Crystal record: Ag2RaSiS4 (I-42m)

Ag2RaSiS4 was built from Li2RaSiS4 (I-42m; itself a constructed crystal) by replacing Li by Ag.

We optimised the atoms and lattice with plane-wave r2SCAN in our DFT code, keeping the symmetry. We then ran the hybrid HSE06 (VASP) on the result. For comparison we relaxed it with PBEsol (our DFT code) and PBEsol+SOC (VASP).

Computing times, on virtual CPUs of a shared AMD EPYC server
Method | k-points | One run
r2SCAN (our DFT code) | 5×5×5 | 69 s on 1 CPU
PBEsol (our DFT code) | 5×5×5 | 40 s on 1 CPU
PBEsol+SOC (VASP) | 5×5×5 | not given
r2SCAN+D3(BJ) (our DFT code) | 5×5×5 | 32 s on 1 CPU
OFR2 (VASP) | 5×5×5 | not given
HSE06 (VASP) | 3×3×3 | not given
DD-RSH-CAM (our DFT code) | 3×3×3 | 2.1 min on 1 CPU
One run is the wall time to compute the 8-atom cell from scratch, at fixed geometry with those k-points, plus any analysis of its bands, orbitals and charges, which differs between methods. One run of DD-RSH-CAM (our DFT code) leaves out the run for its permittivity.

The formation energy's elemental references include the S8 molecule.

The crystal is tetragonal (I-42m). Its primitive cell in extended XYZ format, in Å:
8
Lattice="-3.3871 3.3871 4.1496 3.3871 -3.3871 4.1496 3.3871 3.3871 -4.1496" pbc="T T T"
Ag 0 3.387 2.075
Ag 3.387 0 2.075
Si 0 0 4.15
S 1.236 1.236 2.929
S 1.236 -1.236 5.37
S 2.151 2.151 -1.221
S -1.236 1.236 5.37
Ra 0 0 0

Ra has 8 S at 3.28 to 3.41 Å; Si has 4 S at 2.13 Å; Ag has 4 S at 2.62 Å.

At 0 K, r2SCAN finds no imaginary vibration at the zone centre.

Property | r2SCAN | HSE06 | PBEsol | PBEsol+SOC
Band gap (eV) | 1.44 | 2.06 | 0.92 | 0.93
Formation energy (eV/atom) | −1.063 | n/a | −0.908 | −0.895
Volume per atom (Å³) | 23.80 | n/a | 22.84 | 22.79
Mean static permittivity | 9.9 | n/a | 10.6 | n/a
Bulk modulus (GPa) | n/a | n/a | 57 | n/a
Harmonic-mean electron mass (m_e) | 0.243 | n/a | 0.213 | n/a
Harmonic-mean hole mass (m_e) | 0.58 | n/a | 0.54 | n/a

In r2SCAN the gap is indirect; the valence edge is mainly S p and Ag d; the conduction edge is mainly Ag s and S s. The hybrid DD-RSH-CAM in our DFT code disagrees on the band gap, giving 2.60 eV.